Relaxed structures from a DFT study of the gas-phase ligand exchange Ru(Me-amd)2(CO)2 + SiH2Cl2 → Ru(Me-amd)Cl(CO)2 + SiH2ClN(C(CH3)(NCH3))(CH3); Me-amd: N,N'-dimethylacetamidinate

They can include metastable forms and fragments. Learned potentials proposed many of the starting structures.

The products' complex (10 C, 2 Cl, 20 H, 4 N, 2 O, 1 Ru and 1 Si atoms, singlet), relaxed in ωB97X-D3(BJ):
40
pbc="F F F"
Ru 1.578 -0.712 0.285
C 0.104 -2.343 2.71
H -0.121 -3.231 2.097
H 0.995 -2.583 3.32
H -0.745 -2.192 3.398
N 0.321 -1.202 1.864
C 0.007 0.057 2.152
C -0.869 0.483 3.298
H -1.155 1.538 3.201
H -0.334 0.357 4.253
H -1.782 -0.128 3.341
N 0.593 0.864 1.29
C 0.479 2.298 1.234
H 0.855 2.792 2.148
H 1.083 2.656 0.388
H -0.562 2.634 1.07
C -1.083 -2.052 -0.568
H -1.713 -1.898 0.322
H -1.721 -2.339 -1.418
H -0.417 -2.896 -0.355
N -0.269 -0.876 -0.88
C -0.844 0.143 -1.44
C -2.338 0.324 -1.516
H -2.885 -0.433 -0.946
H -2.61 1.313 -1.121
H -2.656 0.292 -2.57
N -0.064 1.09 -2.043
C -0.618 2.407 -2.354
H -1.411 2.37 -3.118
H -1.004 2.89 -1.444
H 0.193 3.039 -2.741
C 3.037 -0.57 1.443
O 3.913 -0.478 2.168
C 2.198 -2.344 -0.416
O 2.553 -3.347 -0.836
Cl 2.835 0.604 -1.289
Si 1.132 0.496 -3.205
H 1.507 -0.915 -3.105
H 1.998 1.566 -3.713
Cl -0.178 0.323 -4.903

The reactants' complex (10 C, 2 Cl, 20 H, 4 N, 2 O, 1 Ru and 1 Si atoms, singlet), relaxed in ωB97X-D3(BJ):
40
pbc="F F F"
Ru 0.023 -1.153 0.831
C -1.274 1.783 1.485
H -1.395 2.092 0.431
H -1.057 2.683 2.083
H -2.243 1.383 1.822
N -0.262 0.77 1.626
C 1.024 0.953 1.879
C 1.659 2.212 2.403
H 0.904 2.959 2.676
H 2.323 2.65 1.641
H 2.266 1.992 3.293
N 1.692 -0.153 1.588
C 3.066 -0.434 1.903
H 3.665 0.486 2.015
H 3.166 -1.022 2.834
H 3.523 -1.026 1.094
C 1.74 0.245 -1.331
H 2.004 1.24 -0.933
H 1.914 0.24 -2.417
H 2.435 -0.477 -0.888
N 0.378 -0.145 -0.991
C -0.624 0.209 -1.754
C -0.45 1.193 -2.885
H -1.285 1.905 -2.902
H 0.483 1.761 -2.806
H -0.459 0.655 -3.847
N -1.835 -0.331 -1.542
C -2.935 0.037 -2.424
H -3.832 -0.51 -2.108
H -3.169 1.112 -2.363
H -2.74 -0.224 -3.479
C 0.82 -2.753 0.162
O 1.421 -3.65 -0.196
C -0.304 -1.97 2.517
O -0.493 -2.444 3.533
Cl -2.053 -3.956 0.335
Si -1.957 -2.046 -0.75
H -1.612 -1.376 0.68
H -3.43 -1.956 -0.759
Cl -1.099 -2.931 -2.455
